Relaxed structures: Pd on BAs(001)

The contact is strained to fit the semiconductor's face, in one or more orientations, and the learned potential PET-MAD chose the terminations. DFT then relaxed each cell, with the semiconductor's middle held.

A periodic cell with two interfaces (As55B56Pd62), relaxed in r2SCAN:
173
Lattice="6.769 0 0 0 10.1535 0 -1.9657 1.4777 36.5502" pbc="T T T"
As 0 1.692 0.598
As 3.385 1.692 0.598
As 0 5.077 0.598
As 3.385 5.077 0.598
As 0 8.461 0.598
As 3.385 8.461 0.598
B 1.692 1.692 1.795
B 5.077 1.692 1.795
B 1.692 5.077 1.795
B 5.077 5.077 1.795
B 1.692 8.461 1.795
B 5.077 8.461 1.795
As 1.692 3.385 2.991
As 5.077 3.385 2.991
As 1.692 6.769 2.991
As 5.077 6.769 2.991
As 1.692 10.154 2.991
As 5.077 10.154 2.991
B 0.008 3.381 4.19
B 3.376 3.381 4.184
B 0.003 6.766 4.191
B 3.379 6.769 4.187
B 0.01 10.15 4.193
B 3.374 10.155 4.189
As 0.017 1.689 5.39
As 3.373 1.693 5.389
As 0.006 5.072 5.385
As 3.372 5.071 5.373
As 0.009 8.457 5.393
As 3.368 8.463 5.384
B 5.08 1.686 6.548
B 5.063 5.059 6.545
B 1.697 1.7 6.629
B 1.697 5.08 6.597
B 1.694 8.444 6.624
B 5.066 8.466 6.552
As 5.073 3.363 7.739
As 5.062 6.76 7.704
As 5.066 10.162 7.745
As 1.695 3.418 7.83
As 1.702 6.74 7.842
As 1.694 10.142 7.832
B -0.072 6.744 8.934
B -0.039 3.413 8.984
B 3.424 3.388 8.998
B 3.457 6.727 9.016
B 3.424 10.142 9.005
B -0.05 10.172 8.99
As -0.105 1.726 10.148
As -0.148 8.44 10.093
As 3.353 1.681 10.205
As 3.796 5.04 10.221
As -0.347 5.111 10.192
As 3.573 8.435 10.191
Pd 1.644 8.001 11.517
Pd 1.531 1.852 11.864
Pd 5.033 2.179 11.894
Pd 5.262 8.024 12.105
Pd 0.704 5.708 12.32
Pd 3.236 9.951 12.438
Pd 3.118 4.383 12.482
Pd 0.308 3.416 13.633
B 4.845 3.491 13.55
Pd 3.057 7.19 13.746
B 1.66 10.669 13.671
Pd 5.269 5.492 13.773
B 4.36 8.915 13.839
Pd 0.791 8.834 13.884
Pd 5.497 10.598 13.918
Pd 3.11 2.105 14.005
Pd 0.793 6.218 15.125
Pd 2.942 4.528 15.242
Pd 0.818 1.275 15.345
B 4.091 6.22 15.334
Pd 5.364 7.945 15.309
Pd 3.05 9.724 15.287
Pd 5.238 2.848 15.455
Pd 0.772 3.749 16.638
Pd 5.324 5.377 16.705
Pd 2.966 7.181 16.692
Pd 0.762 8.849 16.685
Pd 5.289 10.519 16.727
Pd 3.024 2.065 16.777
Pd 2.985 4.612 18.025
Pd 0.765 6.308 17.991
Pd 0.767 1.209 18.052
Pd 5.278 2.898 18.13
Pd 5.279 7.985 18.058
Pd 3.03 9.675 18.065
Pd 3.016 2.054 19.448
Pd 0.753 3.746 19.411
Pd 5.276 5.451 19.413
Pd 3.027 7.152 19.443
Pd 0.762 8.835 19.417
Pd 5.28 10.507 19.436
Pd 0.769 1.216 20.745
Pd 3.054 4.559 20.729
Pd 0.746 6.342 20.746
Pd 5.298 2.867 20.822
Pd 5.249 7.971 20.767
Pd 3.03 9.68 20.822
Pd 3.051 1.994 22.115
Pd 0.733 3.725 22.24
B 1.909 5.444 22.153
Pd 5.258 5.458 22.159
Pd 0.831 8.81 22.168
Pd 5.303 10.474 22.186
Pd 3.002 7.209 22.373
Pd 0.772 1.162 23.46
Pd 5.295 7.932 23.522
Pd 3.172 4.495 23.555
Pd 5.292 2.772 23.66
Pd 0.638 6.218 23.691
B -0.307 9.591 23.686
B -0.628 4.615 23.812
Pd 3.216 9.84 23.79
B 2.931 7.919 24.364
As 2.896 2.188 24.517
Pd 0.919 3.767 25.137
Pd 0.954 8.663 25.116
Pd 2.603 6.272 25.491
Pd 5.086 4.92 25.701
Pd 4.893 1.324 25.864
Pd 4.508 8.326 25.94
Pd 1.173 1.208 26.085
As 1.358 3.139 27.522
As 4.819 3.175 27.468
As 4.793 6.582 27.542
As 1.433 6.977 27.561
As 1.382 9.63 27.706
As 4.78 9.915 27.679
B -0.3 3.169 28.728
B 3.098 3.188 28.663
B -0.278 6.608 28.728
B 3.114 6.617 28.77
B 3.095 9.909 28.838
B -0.304 9.885 28.856
As 3.085 1.501 29.935
As -0.274 4.878 29.911
As 3.089 4.876 29.905
As -0.283 1.48 29.957
As -0.308 8.224 30.04
As 3.141 8.243 30.043
B 4.788 1.484 31.148
B 1.411 4.863 31.134
B 4.794 4.877 31.121
B 1.408 1.494 31.157
B 1.416 8.236 31.19
B 4.8 8.237 31.237
As 4.8 3.18 32.34
As 1.414 3.178 32.352
As 1.419 6.543 32.362
As 4.799 6.537 32.375
As 1.418 9.946 32.357
As 4.801 9.952 32.37
B -0.273 3.17 33.559
B 3.111 3.17 33.559
B -0.273 6.555 33.559
B 3.111 6.555 33.559
B -0.273 9.939 33.559
B 3.111 9.939 33.559
As -0.273 1.478 34.755
As 3.111 1.478 34.755
As -0.273 4.862 34.755
As 3.111 4.862 34.755
As -0.273 8.247 34.755
As 3.111 8.247 34.755
B 1.419 1.478 35.952
B 4.803 1.478 35.952
B 1.419 4.862 35.952
B 4.803 4.862 35.952
B 1.419 8.247 35.952
B 4.803 8.247 35.952

A periodic cell with two interfaces (As56B50Pd58), relaxed in r2SCAN:
164
Lattice="3.3845 6.769 0 -6.769 6.769 0 1.0627 -3.6676 34.509" pbc="T T T"
As 0 1.692 0.598
As -3.385 5.077 0.598
As 0 5.077 0.598
As -3.385 8.461 0.598
As 0 8.461 0.598
As -3.385 11.846 0.598
B -1.692 1.692 1.795
B -5.077 5.077 1.795
B -1.692 5.077 1.795
B 1.692 5.077 1.795
B -5.077 8.461 1.795
B -1.692 8.461 1.795
As -1.692 3.385 2.991
As 1.692 3.384 2.991
As -5.077 6.769 2.991
As -1.692 6.769 2.991
As 1.692 6.769 2.991
As -1.692 10.154 2.991
B -0.001 0.002 4.181
B -3.383 3.383 4.181
B 0.003 3.384 4.186
B -3.381 6.769 4.185
B -0.003 6.769 4.186
B -3.388 10.155 4.185
As -0.001 1.691 5.379
As -3.38 5.074 5.373
As -0.001 5.076 5.383
As -3.384 8.463 5.381
As 0 8.463 5.378
As -3.387 11.851 5.374
B -1.694 1.693 6.571
B -5.074 5.077 6.552
B -1.694 5.061 6.577
B 1.694 5.096 6.575
B -5.08 8.448 6.571
B -1.688 8.477 6.573
As 1.691 3.387 7.735
As -1.688 6.77 7.739
As -1.706 3.361 7.79
As -5.076 6.74 7.766
As 1.699 6.795 7.791
As -1.686 10.185 7.771
B 0.011 3.37 8.94
B -3.37 6.75 8.931
B -3.391 10.167 8.928
B 0.016 -0.018 9.007
B -3.402 3.4 9.027
B -0.015 6.802 8.957
As -3.373 8.458 10.048
As -0.016 5.088 10.076
As 0.191 1.696 10.168
As 3.254 5.031 10.196
As -3.248 5.114 10.216
As -0.208 8.471 10.225
Pd 1.947 1.945 11.95
Pd 1.451 4.765 11.935
Pd -1.48 5.353 11.936
Pd -2.002 8.139 11.969
Pd -0.762 2.698 12.224
Pd 0.029 -0.038 12.27
Pd -3.406 3.347 12.273
Pd -4.107 6.053 12.264
Pd 0.619 7.364 12.264
Pd -2.616 10.854 12.256
B 0.958 3.255 13.354
B -1.179 1.071 13.499
Pd -0.971 7.001 14.433
Pd -3.572 7.681 14.402
Pd 2.557 3.622 14.482
Pd -0.287 4.368 14.47
Pd -2.937 4.965 14.479
Pd -1.594 9.679 14.489
Pd 0.534 1.584 14.565
Pd -2.322 2.295 14.612
Pd -5.59 5.631 14.575
Pd 1.773 6.226 14.592
Pd 0.233 5.848 16.74
Pd -2.463 6.495 16.698
Pd -0.484 8.517 16.747
Pd -3.156 9.201 16.735
Pd -1.098 1.102 16.79
Pd 0.93 3.142 16.783
Pd -1.751 3.804 16.777
Pd -4.463 4.453 16.757
Pd 2.98 5.152 16.77
Pd -5.123 7.176 16.767
Pd 0.685 7.406 18.944
Pd 0.106 -0.067 18.967
Pd 2.094 1.914 19.041
Pd -0.61 2.608 19.042
Pd -3.344 3.311 18.972
Pd 1.416 4.625 18.959
Pd -1.255 5.314 18.961
Pd -3.971 6.006 19.003
Pd -2.026 7.986 18.991
Pd -2.672 10.736 18.969
Pd 1.838 6.265 21.021
Pd -2.179 2.157 21.217
Pd -2.706 4.9 21.195
Pd -5.531 5.511 21.234
Pd -0.83 6.837 21.203
Pd -1.566 9.501 21.153
Pd 0.573 1.433 21.344
Pd 2.528 3.412 21.273
Pd -0.118 4.103 21.29
Pd -3.533 7.529 21.461
As -4.111 4.173 22.882
As 2.706 5.173 22.885
Pd -1.068 0.86 23.431
Pd -0.458 8.39 23.401
Pd 0.353 5.708 23.481
Pd -1.846 3.512 23.715
Pd 1.436 -0.327 23.845
Pd 0.988 2.953 23.765
Pd -2.417 6.385 23.76
Pd -2.824 9.905 23.877
As 1.085 1.374 25.541
As -2.28 1.591 25.461
As -2.315 8.117 25.478
As 1.048 -1.969 25.615
As 0.99 4.654 25.56
As -2.293 4.862 25.64
B -0.62 1.421 26.718
B 2.775 1.392 26.719
B 2.713 4.813 26.723
B -0.611 8.189 26.676
B -4.017 4.767 26.759
B -0.625 4.788 26.808
As -0.661 -0.27 27.925
As -4.012 3.081 27.937
As 2.76 3.094 27.915
As -4.017 6.483 27.934
As -0.601 6.51 27.932
As -0.629 3.087 27.965
B 1.05 -0.283 29.118
B -2.325 3.086 29.142
B 1.073 3.097 29.132
B -2.314 6.491 29.119
B 1.064 6.5 29.145
B -2.324 9.868 29.126
As 1.061 -1.975 30.318
As -2.322 1.409 30.339
As 1.064 1.406 30.322
As -2.319 4.794 30.318
As 1.065 4.795 30.323
As -2.325 8.178 30.322
B -0.63 1.409 31.517
B 2.755 1.409 31.517
B -4.014 4.794 31.517
B -0.63 4.794 31.517
B 2.755 4.794 31.517
B -0.63 8.178 31.517
As -0.63 -0.283 32.714
As -4.014 3.101 32.714
As -0.63 3.101 32.714
As 2.755 3.101 32.714
As -4.014 6.486 32.714
As -0.63 6.486 32.714
B 1.063 -0.283 33.911
B -2.322 3.101 33.911
B 1.063 3.101 33.911
B -2.322 6.486 33.911
B 1.063 6.486 33.911
B -2.322 9.87 33.911

A periodic cell with two interfaces (As46B44Pd56), relaxed in r2SCAN:
146
Lattice="3.3845 6.769 0 -6.769 3.3845 0 -2.3529 1.3665 36.4617" pbc="T T T"
As 0 1.692 0.598
As -3.385 5.077 0.598
As 0 5.077 0.598
As -3.385 8.461 0.598
As 0 8.461 0.598
B -1.692 1.692 1.795
B -5.077 5.077 1.795
B -1.692 5.077 1.795
B 1.692 5.077 1.795
B -1.692 8.461 1.795
As -5.077 3.385 2.992
As -1.692 3.385 2.992
As -5.077 6.769 2.992
As -1.692 6.769 2.992
As 1.692 6.769 2.992
B -3.385 3.381 4.185
B -0.002 3.379 4.186
B -3.385 6.765 4.182
B 0 6.765 4.181
B -3.382 10.148 4.186
As 0 1.685 5.384
As -3.384 5.075 5.377
As -0.009 5.073 5.372
As -3.378 8.453 5.376
As 0.001 8.452 5.375
B 1.688 5.069 6.545
B -1.699 1.69 6.573
B -5.07 5.059 6.574
B -1.698 5.084 6.575
B -1.682 8.431 6.574
As 1.682 6.747 7.743
As -5.073 6.772 7.74
As -5.059 3.345 7.761
As -1.706 3.397 7.761
As -1.689 6.756 7.806
B -0.003 3.4 8.916
B -3.387 10.105 8.907
B -3.379 3.365 9.001
B 0.016 6.744 9.006
B -3.401 6.763 8.983
As -0.001 1.671 9.988
As -3.201 1.677 10.213
As 0.077 5.031 10.198
As -3.563 5.059 10.172
As -3.456 8.465 10.172
Pd -1.34 1.329 11.893
Pd -5.387 5.194 11.891
Pd -5.054 8.345 11.971
Pd -0.437 7.048 12.121
Pd -2.883 6.162 12.166
Pd -0.881 4.205 12.271
Pd -2.419 8.987 12.262
Pd -3.363 3.24 12.363
B -6.739 4.917 13.577
Pd -5.85 6.658 14.29
Pd -4.244 9.943 14.267
Pd -1.657 2.404 14.431
Pd -5.053 4.04 14.429
Pd 0.017 5.76 14.406
Pd -3.34 7.453 14.423
Pd -2.525 4.894 14.48
Pd -0.799 8.308 14.461
Pd -3.354 3.217 16.519
Pd -0.802 4.053 16.498
Pd -6.74 4.911 16.459
Pd -4.218 5.775 16.475
Pd -1.66 6.593 16.465
Pd 0.891 7.433 16.471
Pd -5.056 8.295 16.456
Pd -2.528 9.136 16.492
Pd -5.047 4.092 18.531
Pd -3.365 7.419 18.538
Pd -0.806 8.269 18.506
Pd -4.213 9.971 18.521
Pd -1.638 2.384 18.554
Pd -2.503 4.906 18.571
Pd 0.016 5.715 18.559
Pd -5.898 6.611 18.582
Pd -2.481 9.145 20.448
Pd 0.859 7.429 20.506
Pd -4.201 5.782 20.613
Pd -3.362 3.24 20.662
Pd -6.735 4.907 20.689
Pd -1.638 6.564 20.675
Pd -5.047 8.298 20.688
Pd -0.829 3.999 20.751
B -1.736 2.27 21.688
Pd -3.13 7.843 22.632
Pd -5.285 3.758 22.693
Pd -2.758 4.993 22.827
Pd 0.046 5.461 22.839
Pd -0.313 8.332 22.784
Pd -4.551 10.359 22.78
Pd -5.529 6.476 22.959
Pd -1.307 2.834 23.637
B -4.831 8.416 23.736
B -4.517 5.009 24.072
As -1.48 6.71 24.095
Pd -3.793 3.294 24.926
Pd -3.439 9.424 24.966
Pd -3.774 6.634 25.101
Pd -5.991 5.055 25.663
Pd -5.867 8.224 25.658
Pd -2.09 1.224 25.756
Pd -1.822 4.879 25.858
Pd -1.525 7.974 26.164
As -2.332 3.036 27.402
As -5.752 3.168 27.406
As -5.747 6.582 27.494
As -5.744 9.783 27.52
As -2.359 6.362 27.648
B -4.038 3.093 28.617
B -7.441 6.446 28.676
B -4.082 6.456 28.718
B -4.027 9.817 28.666
B -0.642 6.433 28.762
As -7.424 4.749 29.866
As -4.052 4.747 29.886
As -0.656 4.733 29.92
As -4.03 8.15 29.899
As -0.656 8.17 29.876
B -2.349 1.38 31.071
B -5.741 4.743 31.08
B -2.359 4.756 31.092
B -5.727 8.13 31.096
B -2.34 8.144 31.087
As -5.739 3.06 32.28
As -2.353 3.062 32.278
As -5.732 6.437 32.279
As -2.35 6.449 32.278
As -5.739 9.834 32.272
B -4.045 3.059 33.47
B -7.43 6.443 33.47
B -4.045 6.443 33.47
B -0.661 6.443 33.47
B -4.045 9.828 33.47
As -7.43 4.751 34.667
As -4.045 4.751 34.667
As -0.661 4.751 34.667
As -4.045 8.135 34.667
As -0.661 8.135 34.667
B -2.353 1.366 35.863
B -5.737 4.751 35.863
B -2.353 4.751 35.863
B -5.737 8.135 35.863
B -2.353 8.135 35.863
